Relaxed point defects in Al2TiO5 (Cmcm)

Each is one defect in a periodic cell, named by the atoms that it adds and removes. Nearby atoms may have rearranged, and its site needn't be the most stable one. Unless it was free, the lattice is the bulk crystal's, which may come from another functional.

Mn in place of one Al atom (Al23MnO60Ti12, charge +4, atomic moments summing to 3.7 μB), loosely relaxed in r2SCAN:
96
Lattice="3.5921 -9.347 0 8.9803 4.6735 0 3.5921 0 9.6707" pbc="T T T"
Mn 3.597 -8.1 0.507
Al 5.379 -3.361 0.549
O 5.331 -7.611 0.599
Al 1.797 -3.355 0.562
Al 8.937 -3.372 0.559
O 3.589 -2.915 0.643
O 7.164 -2.925 0.645
O 10.838 -2.934 0.601
Al 3.637 1.305 0.555
Al 7.198 1.313 0.564
O 5.411 1.751 0.646
O 8.986 1.792 0.671
O 5.367 -5.106 1.105
O 9.003 -5.09 1.138
O 3.566 -0.411 1.145
O 7.192 -0.415 1.141
O 10.779 -0.427 1.11
O 8.974 4.283 1.1
O 7.16 -7.164 2.359
Ti 5.385 -6.37 2.43
Ti 8.974 -6.415 2.42
O 5.389 -2.488 2.422
O 9.012 -2.497 2.367
O 12.58 -2.505 2.389
Ti 3.598 -1.743 2.427
Ti 7.191 -1.742 2.416
Ti 10.789 -1.71 2.432
O 7.181 2.177 2.434
O 10.782 2.17 2.427
Ti 8.983 2.858 2.505
O 5.387 -5.071 3.703
O 8.979 -5.08 3.695
O 12.586 -5.104 3.694
O 3.587 -0.42 3.711
O 7.188 -0.414 3.698
O 10.804 -0.408 3.701
O 5.39 -7.58 4.19
O 3.597 -2.917 4.202
O 7.202 -2.911 4.185
O 10.793 -2.916 4.181
O 8.981 1.732 4.174
O 5.36 1.762 4.186
Al 7.168 -8.044 4.281
Al 8.998 -3.355 4.276
Al 12.583 -3.375 4.293
Al 5.398 -3.34 4.275
Al 7.16 1.308 4.287
Al 10.792 1.312 4.304
Al 5.372 -5.977 5.376
Al 8.989 -5.978 5.375
Al 3.585 -1.32 5.401
Al 7.196 -1.324 5.389
Al 10.792 -1.321 5.398
Al 8.976 3.358 5.404
O 7.179 -6.416 5.493
O 10.779 -6.448 5.462
O 5.39 -1.754 5.474
O 8.998 -1.756 5.472
O 12.575 -1.762 5.483
O 10.766 2.905 5.483
O 5.385 -4.253 5.971
O 8.995 -4.258 5.963
O 12.569 -4.265 5.969
O 3.58 0.414 5.995
O 7.172 0.402 5.968
O 10.78 0.406 5.975
Ti 7.182 -7.547 7.18
Ti 12.571 -2.951 7.249
Ti 5.4 -2.923 7.239
Ti 8.987 -2.921 7.243
O 7.189 -2.175 7.244
Ti 7.181 1.718 7.248
O 5.385 -6.839 7.267
O 8.983 -6.837 7.254
O 3.591 -2.176 7.262
O 10.791 -2.179 7.272
Ti 10.768 1.724 7.258
O 8.965 2.482 7.269
O 12.568 -4.268 8.543
O 5.402 -4.245 8.531
O 8.973 -4.246 8.52
O 7.182 0.409 8.545
O 10.801 0.411 8.547
O 7.192 -8.925 8.562
O 7.187 -6.453 9.012
O 8.978 -1.751 9.027
O 5.389 -1.746 9.03
O 10.78 2.924 9.03
O 10.762 -6.455 9.071
Al 8.989 -5.96 9.08
Al 12.572 -5.999 9.118
O 12.588 -1.784 9.076
Al 7.186 -1.321 9.108
Al 10.776 -1.322 9.12
Al 14.363 -1.291 9.083
Al 12.573 3.306 9.083

Mn in place of one Al atom (Al23MnO60Ti12, atomic moments summing to 3.9 μB), loosely relaxed in r2SCAN:
96
Lattice="3.5921 -9.347 0 8.9803 4.6735 0 3.5921 0 9.6707" pbc="T T T"
Mn 3.595 -8 0.528
Al 1.798 -3.369 0.537
Al 5.383 -3.368 0.537
Al 8.948 -3.369 0.543
Al 3.629 1.3 0.54
Al 7.192 1.306 0.54
O 5.442 -7.587 0.649
O 3.591 -2.931 0.636
O 7.172 -2.923 0.642
O 10.728 -2.912 0.648
O 8.984 1.741 0.637
O 5.405 1.751 0.644
O 5.389 -5.094 1.128
O 8.976 -5.093 1.128
O 3.601 -0.428 1.115
O 7.181 -0.421 1.128
O 10.774 -0.421 1.129
O 8.983 4.224 1.097
O 7.198 -7.163 2.423
Ti 5.398 -6.383 2.44
Ti 8.989 -6.4 2.423
O 5.39 -2.491 2.419
O 8.972 -2.486 2.425
Ti 3.596 -1.741 2.407
Ti 7.183 -1.729 2.422
Ti 10.769 -1.708 2.442
O 7.193 2.19 2.416
O 10.777 2.183 2.416
Ti 8.986 2.941 2.425
O 12.572 -2.371 2.568
O 5.426 -5.078 3.716
O 8.984 -5.087 3.707
O 12.572 -5.073 3.691
O 3.598 -0.425 3.674
O 7.188 -0.414 3.706
O 10.739 -0.404 3.72
O 5.403 -7.597 4.205
O 3.592 -2.932 4.193
O 7.185 -2.916 4.201
O 10.762 -2.92 4.221
O 5.398 1.753 4.185
O 8.979 1.763 4.194
Al 7.194 -8.036 4.266
Al 5.393 -3.356 4.301
Al 8.976 -3.361 4.302
Al 12.574 -3.335 4.299
Al 7.186 1.314 4.295
Al 10.773 1.319 4.302
Al 5.403 -5.993 5.381
Al 8.98 -5.987 5.376
Al 3.593 -1.32 5.355
Al 7.182 -1.311 5.376
Al 10.771 -1.317 5.387
Al 8.98 3.371 5.37
O 7.195 -6.427 5.474
O 10.776 -6.421 5.477
O 5.388 -1.755 5.472
O 8.973 -1.748 5.491
O 12.578 -1.74 5.488
O 10.776 2.925 5.467
O 3.605 0.413 5.895
O 5.395 -4.265 5.967
O 8.973 -4.261 5.968
O 12.576 -4.253 5.959
O 7.181 0.417 5.962
O 10.769 0.414 5.967
Ti 7.19 -7.664 7.221
Ti 5.388 -2.955 7.248
O 3.591 -2.221 7.239
O 8.982 2.488 7.247
O 5.394 -6.879 7.266
O 8.984 -6.875 7.267
Ti 8.976 -2.947 7.251
Ti 12.573 -2.946 7.252
O 7.179 -2.193 7.253
O 10.773 -2.194 7.253
Ti 7.188 1.727 7.251
Ti 10.772 1.722 7.25
O 7.19 -9.026 8.387
O 5.392 -4.266 8.54
O 8.982 -4.263 8.54
O 12.566 -4.258 8.542
O 7.201 0.413 8.537
O 10.772 0.413 8.541
O 7.187 -6.414 9.035
O 10.792 -6.429 9.03
O 5.391 -1.765 9.023
O 8.977 -1.759 9.026
O 12.56 -1.752 9.028
O 10.778 2.913 9.024
Al 9.002 -5.987 9.125
Al 12.582 -5.985 9.129
Al 7.183 -1.317 9.121
Al 10.768 -1.314 9.128
Al 14.353 -1.315 9.125
Al 12.575 3.329 9.106

Mn in place of one Al atom (Al23MnO60Ti12, charge -2, atomic moments summing to 3.9 μB), loosely relaxed in r2SCAN:
96
Lattice="3.5921 -9.347 0 8.9803 4.6735 0 3.5921 0 9.6707" pbc="T T T"
Al 1.796 -3.378 0.527
Al 5.381 -3.36 0.53
Al 8.939 -3.36 0.535
Al 3.639 1.308 0.534
Al 7.189 1.293 0.532
Mn 3.6 -8.074 0.606
O 3.59 -2.921 0.623
O 7.173 -2.917 0.634
O 8.981 1.663 0.608
O 5.402 1.762 0.641
O 5.514 -7.506 0.668
O 10.66 -2.839 0.663
O 5.371 -5.069 1.13
O 8.976 -5.085 1.129
O 3.599 -0.417 1.117
O 7.163 -0.425 1.126
O 10.815 -0.41 1.129
O 8.98 4.073 1.1
Ti 5.405 -6.405 2.418
Ti 8.998 -6.406 2.43
O 5.384 -2.502 2.418
Ti 3.593 -1.75 2.41
Ti 7.173 -1.738 2.429
Ti 10.765 -1.736 2.416
O 7.186 2.153 2.423
O 10.783 2.153 2.421
Ti 8.986 2.898 2.432
O 7.223 -7.16 2.466
O 8.953 -2.494 2.465
O 12.573 -2.393 2.591
O 5.428 -5.084 3.711
O 8.99 -5.088 3.714
O 12.573 -5.091 3.703
O 3.601 -0.421 3.68
O 7.175 -0.415 3.716
O 10.734 -0.414 3.712
O 5.406 -7.605 4.209
O 3.593 -2.935 4.197
O 7.173 -2.924 4.216
O 10.76 -2.931 4.226
O 8.981 1.733 4.232
O 5.408 1.752 4.207
Al 7.2 -8.034 4.288
Al 5.387 -3.371 4.304
Al 8.969 -3.36 4.302
Al 12.574 -3.348 4.299
Al 7.191 1.304 4.311
Al 10.776 1.301 4.302
Al 5.405 -5.995 5.37
Al 8.981 -5.986 5.387
Al 3.594 -1.304 5.36
Al 7.177 -1.309 5.379
Al 10.77 -1.317 5.368
Al 8.986 3.37 5.371
O 7.196 -6.422 5.474
O 10.782 -6.414 5.472
O 5.383 -1.75 5.467
O 8.969 -1.743 5.477
O 12.575 -1.743 5.473
O 10.783 2.928 5.457
O 3.609 0.419 5.909
O 5.388 -4.27 5.96
O 8.968 -4.259 5.964
O 12.573 -4.253 5.962
O 7.185 0.414 5.971
O 10.788 0.404 5.962
O 5.378 -6.882 7.239
O 9.001 -6.872 7.24
Ti 5.389 -2.946 7.247
Ti 8.973 -2.93 7.249
Ti 12.566 -2.922 7.247
O 3.591 -2.208 7.241
O 10.765 -2.176 7.239
Ti 10.772 1.732 7.242
O 8.991 2.508 7.234
Ti 7.19 -7.638 7.268
O 7.179 -2.172 7.252
Ti 7.197 1.75 7.253
O 7.188 -9.023 8.41
O 5.379 -4.264 8.533
O 9.014 -4.248 8.54
O 12.574 -4.244 8.545
O 7.204 0.421 8.544
O 10.736 0.412 8.538
O 7.192 -6.34 8.907
O 10.806 -6.396 8.995
O 5.39 -1.763 9.027
O 8.974 -1.747 9.03
O 12.549 -1.72 8.993
O 10.775 2.911 9.028
Al 8.987 -5.975 9.129
Al 12.587 -5.967 9.126
Al 7.179 -1.307 9.126
Al 10.763 -1.302 9.124
Al 14.373 -1.312 9.125
Al 12.573 3.308 9.092

Mn in place of one Al atom (Al23MnO60Ti12, charge -1, atomic moments summing to 4.8 μB), loosely relaxed in r2SCAN:
96
Lattice="3.5921 -9.347 0 8.9803 4.6735 0 3.5921 0 9.6707" pbc="T T T"
Al 1.797 -3.372 0.534
Al 5.381 -3.358 0.534
Al 8.938 -3.358 0.536
Al 3.638 1.313 0.535
Al 7.19 1.3 0.54
Mn 3.596 -8.075 0.594
O 3.592 -2.916 0.626
O 7.172 -2.912 0.638
O 8.982 1.666 0.61
O 5.401 1.763 0.643
O 5.511 -7.505 0.675
O 10.659 -2.835 0.674
O 5.372 -5.067 1.13
O 8.974 -5.084 1.131
O 3.597 -0.418 1.118
O 7.162 -0.425 1.128
O 10.818 -0.407 1.13
O 8.981 4.078 1.097
Ti 5.404 -6.397 2.418
Ti 8.996 -6.398 2.431
O 5.386 -2.489 2.418
Ti 3.591 -1.738 2.408
Ti 7.175 -1.725 2.43
Ti 10.768 -1.726 2.416
O 7.184 2.163 2.419
O 10.788 2.167 2.419
Ti 8.985 2.91 2.432
O 7.223 -7.152 2.467
O 8.946 -2.479 2.466
O 12.573 -2.385 2.586
O 5.428 -5.083 3.712
O 8.991 -5.086 3.715
O 12.575 -5.088 3.706
O 3.603 -0.42 3.674
O 7.174 -0.415 3.713
O 10.734 -0.412 3.712
O 5.405 -7.601 4.205
O 3.593 -2.93 4.192
O 7.172 -2.92 4.214
O 10.758 -2.927 4.22
O 8.983 1.735 4.227
O 5.41 1.755 4.204
Al 7.2 -8.029 4.286
Al 5.386 -3.368 4.3
Al 8.969 -3.356 4.299
Al 12.574 -3.345 4.295
Al 7.192 1.309 4.309
Al 10.776 1.305 4.298
Al 5.403 -6.001 5.372
Al 8.982 -5.991 5.387
Al 3.595 -1.304 5.358
Al 7.176 -1.313 5.383
Al 10.77 -1.321 5.367
Al 8.988 3.367 5.37
O 7.196 -6.422 5.476
O 10.784 -6.417 5.478
O 5.382 -1.754 5.476
O 8.969 -1.745 5.483
O 12.573 -1.744 5.475
O 10.786 2.923 5.465
O 3.608 0.418 5.904
O 5.385 -4.269 5.964
O 8.969 -4.258 5.967
O 12.572 -4.254 5.965
O 7.185 0.413 5.971
O 10.787 0.406 5.966
O 5.376 -6.89 7.236
O 9.004 -6.882 7.24
Ti 5.388 -2.961 7.248
Ti 8.978 -2.943 7.248
Ti 12.571 -2.933 7.247
O 3.589 -2.227 7.247
O 10.763 -2.188 7.239
Ti 10.769 1.718 7.244
O 8.994 2.492 7.235
Ti 7.189 -7.647 7.263
O 7.179 -2.19 7.251
Ti 7.192 1.741 7.252
O 7.187 -9.028 8.407
O 5.382 -4.262 8.531
O 9.014 -4.247 8.538
O 12.576 -4.244 8.546
O 7.202 0.422 8.543
O 10.737 0.414 8.537
O 7.191 -6.345 8.909
O 10.805 -6.4 8.991
O 5.392 -1.768 9.019
O 8.974 -1.749 9.024
O 12.55 -1.721 8.992
O 10.774 2.905 9.022
Al 8.986 -5.979 9.13
Al 12.586 -5.971 9.127
Al 7.179 -1.31 9.123
Al 10.763 -1.307 9.122
Al 14.373 -1.315 9.128
Al 12.573 3.303 9.094

Mn in place of one Al atom (Al23MnO60Ti12, charge +3, atomic moments summing to 2.9 μB), loosely relaxed in r2SCAN:
96
Lattice="3.5921 -9.347 0 8.9803 4.6735 0 3.5921 0 9.6707" pbc="T T T"
Mn 3.592 -8.099 0.508
Al 1.806 -3.362 0.546
Al 5.37 -3.361 0.55
Al 8.934 -3.373 0.548
O 5.334 -7.612 0.589
O 3.591 -2.912 0.645
O 7.158 -2.927 0.646
O 10.835 -2.945 0.598
Al 3.639 1.301 0.552
Al 7.2 1.313 0.557
O 5.413 1.754 0.647
O 8.989 1.789 0.674
O 5.368 -5.108 1.099
O 8.996 -5.09 1.142
O 3.575 -0.41 1.135
O 7.19 -0.415 1.148
O 10.786 -0.437 1.11
O 8.982 4.283 1.096
O 7.161 -7.162 2.358
Ti 5.383 -6.37 2.429
Ti 8.973 -6.414 2.419
O 5.39 -2.484 2.424
O 9.01 -2.494 2.36
O 12.58 -2.504 2.386
Ti 3.598 -1.727 2.431
Ti 7.19 -1.748 2.417
Ti 10.788 -1.699 2.436
O 7.182 2.18 2.435
O 10.784 2.176 2.428
Ti 8.992 2.856 2.505
O 5.39 -5.076 3.695
O 8.976 -5.084 3.699
O 12.585 -5.105 3.69
O 3.587 -0.416 3.722
O 7.19 -0.412 3.697
O 10.792 -0.413 3.711
O 5.388 -7.581 4.191
O 3.598 -2.917 4.2
O 7.204 -2.913 4.182
O 10.788 -2.921 4.182
O 8.984 1.732 4.173
O 5.36 1.761 4.19
Al 7.165 -8.048 4.287
Al 9.002 -3.359 4.282
Al 12.577 -3.375 4.301
Al 5.392 -3.343 4.289
Al 7.163 1.311 4.287
Al 10.8 1.309 4.314
Al 5.369 -5.973 5.371
Al 8.989 -5.98 5.375
Al 3.591 -1.32 5.386
Al 7.188 -1.324 5.389
Al 10.789 -1.317 5.386
Al 8.984 3.361 5.401
O 7.178 -6.417 5.493
O 10.782 -6.445 5.459
O 8.993 -1.757 5.475
O 12.573 -1.76 5.482
O 5.393 -1.75 5.474
O 10.768 2.907 5.485
O 5.398 -4.252 5.955
O 8.991 -4.26 5.966
O 12.569 -4.265 5.966
O 3.58 0.416 6.002
O 7.178 0.405 5.963
O 10.77 0.408 5.976
Ti 7.177 -7.546 7.182
Ti 12.568 -2.957 7.25
Ti 5.399 -2.94 7.236
Ti 8.983 -2.917 7.245
O 7.189 -2.179 7.247
Ti 7.186 1.719 7.247
O 5.382 -6.842 7.266
O 8.984 -6.838 7.255
O 3.592 -2.182 7.261
O 10.788 -2.183 7.271
Ti 10.774 1.717 7.255
O 8.969 2.481 7.27
O 12.561 -4.268 8.549
O 5.391 -4.24 8.539
O 8.971 -4.247 8.519
O 7.192 0.414 8.537
O 7.189 -8.925 8.562
O 10.804 0.413 8.558
O 7.182 -6.45 9.011
O 5.388 -1.741 9.028
O 8.978 -1.748 9.025
O 10.784 2.927 9.035
O 10.765 -6.453 9.068
Al 8.989 -5.963 9.082
Al 12.579 -5.996 9.121
O 12.585 -1.785 9.075
Al 7.179 -1.316 9.127
Al 10.779 -1.319 9.122
Al 14.354 -1.283 9.088
Al 12.578 3.304 9.08

Mn in place of one Al atom (Al47MnO120Ti24, charge +2, atomic moments summing to 2 μB), relaxed in r2SCAN:
192
Lattice="0 9.347 9.6707 0 9.347 -9.6707 -10.7763 9.347 0" pbc="T T T"
O -1.751 11.079 -9.086
O -7.182 15.782 -9.028
O -10.773 18.306 -8.582
O -5.397 13.607 -8.544
O -3.571 11.54 -7.307
O 0.001 11.518 -7.309
Ti -5.391 12.3 -7.256
O -5.38 16.221 -7.257
Ti 0 7.542 -7.181
Ti -1.797 12.32 -7.237
O -8.977 16.208 -7.245
Ti -7.168 16.966 -7.248
O -3.592 8.933 -5.968
O 0 8.922 -5.988
O -8.976 13.613 -5.966
O -5.373 13.608 -5.969
O -1.787 13.61 -5.965
O -7.184 18.28 -5.968
O 0 6.418 -5.501
O -5.377 11.104 -5.493
O -1.788 11.102 -5.497
O -7.172 15.777 -5.48
O -3.585 15.779 -5.476
O -8.988 20.449 -5.497
Al 0 10.649 -5.363
Al -3.586 10.656 -5.373
Al -8.955 15.332 -5.369
Al -5.376 15.336 -5.375
Al -3.599 8.039 -4.294
Al 0 8.043 -4.274
Al -8.957 12.724 -4.311
Al -5.376 12.715 -4.301
Al -1.793 12.708 -4.281
Al -7.177 17.386 -4.295
Al -3.592 17.386 -4.298
Al -8.984 22.055 -4.281
O -1.794 7.592 -4.211
O -7.172 12.27 -4.195
O -3.585 12.265 -4.202
O 0 12.266 -4.205
O -8.983 16.939 -4.212
O -5.383 16.945 -4.192
O -3.585 9.765 -3.709
O -0.001 9.765 -3.715
O -8.976 14.443 -3.708
O -5.379 14.439 -3.708
O -1.794 14.441 -3.71
O -7.193 19.112 -3.71
Ti -1.797 6.419 -2.425
O -3.589 7.161 -2.425
O -0.001 7.171 -2.435
Ti -7.167 11.072 -2.429
Ti -3.585 11.073 -2.416
Ti -0.001 11.077 -2.412
O -5.387 11.83 -2.41
O -1.791 11.836 -2.426
O -8.975 11.855 -2.409
Ti -5.392 15.749 -2.42
Ti -1.806 15.747 -2.424
Ti -8.981 15.767 -2.425
O -7.188 16.509 -2.426
O -3.592 16.503 -2.408
Ti -7.193 20.42 -2.416
O -8.986 21.183 -2.426
O -1.781 5.099 -1.138
O -7.181 9.768 -1.128
O -3.578 9.765 -1.131
O -0.001 9.766 -1.13
O -8.997 14.446 -1.138
O -5.402 14.438 -1.129
O -1.786 14.452 -1.123
O -7.2 19.113 -1.131
O -3.598 19.114 -1.129
O -8.991 23.8 -1.124
O -8.986 16.94 -0.65
O 0 2.899 -0.648
Al -1.821 3.386 -0.583
O -5.383 7.599 -0.639
O -1.791 7.592 -0.65
O -7.185 12.25 -0.609
O -3.581 12.275 -0.647
O 0 12.272 -0.65
Al -8.956 12.734 -0.584
O -5.395 16.946 -0.639
O -1.796 16.96 -0.631
Al -0.001 17.332 -0.584
O -7.196 21.623 -0.647
Al -7.178 8.035 -0.544
Al -3.586 8.036 -0.542
Al 0 8.039 -0.539
Al -5.372 12.714 -0.539
Al -1.791 12.719 -0.542
Al -7.191 17.384 -0.542
Al -3.599 17.381 -0.545
Al -8.986 22.066 -0.543
Al -5.404 22.06 -0.539
Mn 0.001 1.267 0.499
Al -5.381 5.99 0.541
Al -1.791 5.988 0.538
Al -7.123 10.648 0.539
Al -3.572 10.66 0.538
Al 0 10.662 0.54
Al -8.985 15.334 0.537
Al -5.396 15.337 0.54
Al -1.806 15.339 0.547
Al -7.205 20.008 0.538
Al -3.653 19.994 0.537
Al -8.971 24.686 0.547
O -3.585 6.424 0.641
O 0 6.426 0.644
O -9.026 11.078 0.581
O -5.359 11.099 0.64
O -1.788 11.11 0.646
O -7.192 15.771 0.641
O -3.595 15.781 0.642
O -5.418 20.446 0.641
O -8.988 20.458 0.646
O 0 15.813 0.665
O -1.786 4.236 1.107
O -7.197 8.935 1.129
O -3.576 8.933 1.126
O 0.001 8.935 1.133
O -8.99 13.582 1.106
O -5.379 13.607 1.127
O -1.782 13.614 1.13
O -7.201 18.281 1.127
O -3.579 18.282 1.128
O -8.994 22.961 1.129
O -1.789 6.858 2.418
Ti -3.583 7.626 2.415
Ti 0 7.624 2.417
O -7.205 11.542 2.362
O -3.586 11.549 2.426
O 0 11.541 2.43
Ti -8.979 12.321 2.434
Ti -5.383 12.3 2.415
Ti -1.794 12.301 2.413
O -8.987 16.205 2.419
O -5.397 16.222 2.414
O -1.799 16.209 2.425
Ti -7.193 16.974 2.415
Ti -3.608 16.967 2.422
O -7.19 20.896 2.426
Ti -8.982 21.649 2.413
O -3.583 8.937 3.706
O 0.001 8.933 3.724
O -8.988 13.611 3.705
O -5.403 13.608 3.701
O -1.799 13.613 3.705
O -7.192 18.284 3.707
O 0 6.433 4.202
O -5.4 11.104 4.177
O -1.792 11.112 4.211
O -7.192 15.78 4.195
O -3.605 15.777 4.19
O -8.985 20.459 4.211
Al -1.793 6 4.296
Al -7.19 10.656 4.296
Al -3.597 10.665 4.284
Al 0 10.66 4.268
Al -8.983 15.348 4.295
Al -5.401 15.336 4.296
Al -1.822 15.331 4.302
Al -7.18 20.012 4.284
Al 0 8.038 5.38
Al -5.401 12.714 5.369
Al -1.821 12.724 5.359
Al -7.184 17.386 5.372
O -1.794 7.603 5.488
O -7.192 12.266 5.469
O -3.605 12.27 5.475
O 0 12.287 5.496
O -5.393 16.944 5.478
O -8.983 16.951 5.488
O -3.596 9.768 5.964
O 0 9.777 5.997
O -8.984 14.441 5.961
O -5.398 14.439 5.963
O -1.802 14.442 5.963
O -7.18 19.115 5.964
Ti -3.611 11.072 7.241
Ti -0.001 11.156 7.174
Ti -8.971 15.747 7.246
O 0 7.172 7.274
O -5.391 11.829 7.261
O -1.803 11.855 7.262
Ti -5.386 15.749 7.251
O -7.186 16.504 7.263
O -5.376 14.438 8.542
O -0.004 9.778 8.56
O -8.981 16.961 9.04
O -3.592 12.25 9.061

Mn in place of one Al atom (Al47MnO120Ti24, charge +1, atomic moments summing to 2.9 μB), relaxed in r2SCAN:
192
Lattice="0 9.347 9.6707 0 9.347 -9.6707 -10.7763 9.347 0" pbc="T T T"
O -1.823 11.08 -9.064
O -7.186 15.773 -9.028
O -0.002 8.935 -8.549
O -5.397 13.602 -8.54
O -3.592 11.538 -7.271
O -0.001 11.542 -7.304
Ti -5.4 12.296 -7.251
O -5.388 16.213 -7.251
Ti -7.18 16.965 -7.25
Ti -0.001 7.595 -7.222
Ti -1.815 12.304 -7.246
O -8.984 16.212 -7.246
O -3.592 8.93 -5.967
O -0.001 8.932 -5.971
O -8.986 13.609 -5.96
O -5.388 13.604 -5.964
O -1.794 13.604 -5.969
O -7.187 18.277 -5.967
O -0.002 6.43 -5.487
O -5.389 11.099 -5.48
O -1.79 11.101 -5.493
O -7.182 15.773 -5.476
O -3.59 15.773 -5.473
O -8.99 20.449 -5.492
Al -3.593 10.657 -5.378
Al -0.002 10.652 -5.359
Al -8.974 15.334 -5.372
Al -5.386 15.332 -5.373
Al -3.596 8.034 -4.295
Al -0.002 8.035 -4.287
Al -8.969 12.717 -4.301
Al -5.383 12.708 -4.296
Al -1.794 12.708 -4.29
Al -7.184 17.381 -4.295
Al -3.594 17.38 -4.293
Al -8.985 22.055 -4.29
O -1.796 7.592 -4.195
O -7.182 12.267 -4.189
O -3.586 12.264 -4.201
O -0.002 12.263 -4.202
O -8.984 16.94 -4.195
O -5.389 16.941 -4.191
O -3.588 9.762 -3.71
O -0.003 9.76 -3.706
O -8.983 14.439 -3.705
O -5.389 14.435 -3.705
O -1.794 14.438 -3.708
O -7.194 19.109 -3.71
Ti -1.797 6.407 -2.418
O -3.59 7.153 -2.419
O -0.002 7.161 -2.42
Ti -7.174 11.07 -2.42
Ti -3.586 11.068 -2.418
Ti -0.003 11.072 -2.41
O -8.985 11.845 -2.395
O -5.385 11.822 -2.418
O -1.793 11.83 -2.421
Ti -5.394 15.744 -2.416
Ti -1.802 15.747 -2.417
Ti -8.984 15.755 -2.418
O -7.191 16.501 -2.418
O -3.595 16.497 -2.413
Ti -7.195 20.414 -2.417
O -8.987 21.176 -2.421
O -1.789 5.089 -1.128
O -7.166 9.759 -1.133
O -3.585 9.76 -1.129
O -0.002 9.762 -1.124
O -8.991 14.436 -1.129
O -5.389 14.435 -1.127
O -1.79 14.443 -1.124
O -7.196 19.108 -1.128
O -3.615 19.105 -1.133
O -8.991 23.79 -1.125
O -0.002 2.921 -0.611
Al -1.834 3.372 -0.557
O -5.387 7.59 -0.64
O -1.796 7.59 -0.641
O -7.169 12.26 -0.632
O -3.584 12.267 -0.644
O -0.002 12.267 -0.643
Al -8.946 12.719 -0.558
O -8.984 16.937 -0.641
O -5.393 16.937 -0.64
O -1.797 16.951 -0.638
O -7.197 21.614 -0.643
Al -7.182 8.029 -0.541
Al -3.593 8.032 -0.538
Al -0.002 8.033 -0.535
Al -5.373 12.71 -0.538
Al -1.793 12.712 -0.539
Al -7.188 17.379 -0.539
Al -3.599 17.375 -0.541
Al -0.002 17.364 -0.549
Al -8.988 22.058 -0.54
Al -5.407 22.056 -0.538
Mn 0 1.331 0.534
Al -5.386 5.984 0.541
Al -1.796 5.986 0.542
Al -7.14 10.642 0.534
Al -3.579 10.655 0.54
Al -0.002 10.658 0.544
Al -8.984 15.335 0.542
Al -5.393 15.332 0.541
Al -1.8 15.336 0.544
Al -7.201 20.003 0.541
Al -3.639 19.988 0.534
Al -8.979 24.683 0.544
O -3.59 6.422 0.644
O -0.002 6.422 0.648
O -8.955 11.081 0.607
O -5.369 11.097 0.643
O -1.792 11.103 0.647
O -7.19 15.769 0.644
O -3.594 15.773 0.643
O -8.988 20.45 0.647
O -5.411 20.443 0.645
O -0.002 15.794 0.654
O -1.806 4.243 1.121
O -7.174 8.927 1.127
O -3.586 8.928 1.13
O -0.001 8.929 1.137
O -8.97 13.592 1.12
O -5.381 13.603 1.131
O -1.789 13.608 1.131
O -7.194 18.275 1.13
O -3.606 18.274 1.126
O -8.99 22.955 1.13
O -1.795 6.862 2.42
Ti -3.591 7.62 2.42
Ti -0.001 7.619 2.423
O -7.187 11.538 2.4
O -3.585 11.542 2.425
O -0.002 11.536 2.428
Ti -8.964 12.305 2.424
Ti -5.379 12.297 2.419
Ti -1.793 12.298 2.418
O -8.985 16.209 2.42
O -5.391 16.213 2.419
O -1.795 16.211 2.424
Ti -7.188 16.967 2.42
Ti -3.599 16.965 2.42
O -7.195 20.889 2.426
Ti -8.986 21.646 2.417
O -3.589 8.93 3.71
O -0.001 8.929 3.727
O -8.984 13.605 3.702
O -5.391 13.604 3.707
O -1.794 13.608 3.711
O -7.19 18.278 3.709
O -0.002 6.427 4.201
O -5.391 11.099 4.192
O -1.792 11.104 4.209
O -7.19 15.773 4.198
O -3.598 15.773 4.194
O -8.989 20.453 4.21
Al -1.797 5.992 4.297
Al -7.187 10.657 4.293
Al -3.593 10.658 4.295
Al -0.002 10.656 4.286
Al -8.984 15.339 4.297
Al -5.395 15.333 4.298
Al -1.806 15.334 4.299
Al -7.188 20.006 4.294
Al -0.002 8.03 5.386
Al -5.397 12.708 5.375
Al -1.811 12.717 5.371
Al -7.186 17.381 5.378
O -1.796 7.597 5.484
O -7.193 12.264 5.471
O -3.598 12.267 5.482
O -0.002 12.274 5.498
O -8.984 16.944 5.483
O -5.391 16.941 5.478
O -3.592 9.764 5.967
O -0.003 9.768 5.998
O -8.987 14.438 5.962
O -5.393 14.435 5.965
O -1.798 14.438 5.965
O -7.189 19.111 5.966
Ti -0.003 11.12 7.212
O -0.002 7.171 7.265
Ti -3.608 11.07 7.251
O -5.396 11.822 7.253
O -1.797 11.845 7.277
Ti -8.979 15.748 7.253
Ti -5.388 15.744 7.254
O -7.186 16.497 7.257
O -5.391 14.434 8.543
O -0.002 9.787 8.567
O -3.61 12.259 9.039
O -8.983 16.951 9.033
